Relaxed surfaces of CuPSe (Pnma)

Miller indices refer to the conventional cell with roughly a = 11.3 Å, b = 3.7 Å, c = 5.5 Å. A slab's termination, or an adsorbate's site, needn't be the most stable one. Unless it was free, the lattice is the bulk crystal's, which may come from another functional.

A (111) slab (16 Cu, 16 P and 16 Se atoms), relaxed in r2SCAN+rVV10 with the first 17 atoms held:
48
Lattice="6.5366 0 0 2.098 11.8824 0 0 0 26.0533" pbc="T T F"
P 5.568 9.951 11.128
Cu 5.563 1.977 11.33
Se 2.1 11.686 11.447
P 2.381 3.81 11.879
Se 3.271 1.706 11.952
P 6.739 3.37 12.536
Se 5.849 5.475 12.463
Se 2.581 7.377 12.968
Cu 3.557 5.203 13.085
P 5.65 9.112 13.287
Cu 6.825 7.304 13.643
Cu 2.295 10.975 13.721
P 3.47 9.167 14.077
Cu 3.465 1.193 14.279
Se 6.539 10.902 14.396
P 6.82 3.027 14.828
Se 1.173 0.922 14.901
Se 6.881 8.944 7.05
P 3.119 10.637 7.414
Cu 4.758 9.26 7.921
Se 2.046 0.585 8.348
P 7.654 10.618 8.283
Cu 4.352 0.54 8.405
Cu 1.074 2.635 8.855
Se 5.319 2.582 8.976
P 4.329 4.656 8.956
Se 1.406 6.271 9.287
P 2.318 4.223 9.638
Se 4.624 8.161 10.023
Cu 5.701 5.991 10.104
P 7.733 9.832 10.437
Cu 2.318 7.97 10.673
Cu 4.412 11.797 10.672
P 4.672 2.593 15.367
Se 3.703 4.669 15.426
Se 7.101 6.624 15.979
Cu 4.788 6.613 16.142
Cu 1.409 4.368 16.205
P 3.551 8.413 16.237
Cu 6.738 10.218 16.704
P 1.509 8.437 17.013
Cu 1.422 0.425 17.259
Se 4.455 10.067 17.474
P 4.787 2.172 17.603
Se 5.648 0.121 17.956
Cu 6.452 3.407 18.156
P 2.74 1.901 18.299
Se 2.042 4.044 18.558
